Relaxed point defects in Zr2TiNi2 (Pnnm)

Each is one defect in a periodic cell, named by the atoms that it adds and removes. Nearby atoms may have rearranged, and its site needn't be the most stable one. Unless it was free, the lattice is the bulk crystal's, which may come from another functional.

One interstitial N atom (NNi24Ti12Zr24), relaxed in r2SCAN with the lattice free:
61
Lattice="-0.0139 8.8419 0 0 0 9.6372 11.8366 8.8234 0" pbc="T T T"
Ni 5.546 7.64 0.01
Ni 2.944 7.691 0.031
Ni 6.285 10.032 0.01
Ni 8.887 9.981 0.031
Ni 2.97 3.237 1.546
Ni 8.861 14.435 1.546
Ni 0.367 3.223 1.615
Zr 4.36 5.956 1.612
Ti 1.104 7.776 1.618
Zr 7.563 8.251 1.598
Zr 4.268 9.421 1.598
Ti 10.727 9.896 1.618
Zr 7.471 11.716 1.612
Ni 11.464 14.449 1.615
Zr 1.581 1.54 3.204
Zr 1.678 4.965 3.204
Ti 7.08 5.482 3.204
Ni 5.551 7.634 3.204
Ni 2.961 7.677 3.204
Ni 6.28 10.037 3.204
Ni 8.87 9.995 3.204
Ti 4.751 12.19 3.204
Zr 10.153 12.707 3.204
Zr 10.25 16.131 3.204
Ni 0.367 3.223 4.792
Zr 4.36 5.956 4.796
Ti 1.104 7.776 4.789
Zr 7.563 8.251 4.809
Zr 4.268 9.421 4.809
Ti 10.727 9.896 4.789
Zr 7.471 11.716 4.796
Ni 11.464 14.449 4.792
Ni 2.97 3.237 4.861
Ni 8.861 14.435 4.861
Zr 1.532 1.522 6.418
Zr 1.653 4.971 6.413
Ni 5.546 7.64 6.397
Ni 2.944 7.691 6.377
Ni 6.285 10.032 6.397
Ni 8.887 9.981 6.377
Zr 10.178 12.701 6.413
Zr 10.299 16.15 6.418
Ti 6.984 5.44 6.514
Ti 4.847 12.232 6.514
Ni 0.339 3.213 8.022
Ni 2.91 3.201 8.022
N 5.922 4.415 8.022
Zr 4.345 5.977 8.022
Ti 1.141 7.772 8.022
Zr 7.569 8.262 8.022
Zr 4.262 9.41 8.022
Ti 10.69 9.9 8.022
Zr 7.486 11.695 8.022
Ni 8.921 14.471 8.022
Ni 11.492 14.459 8.022
Ti 6.984 5.44 9.531
Ti 4.847 12.232 9.531
Zr 1.532 1.522 9.627
Zr 1.653 4.971 9.632
Zr 10.178 12.701 9.632
Zr 10.299 16.15 9.627
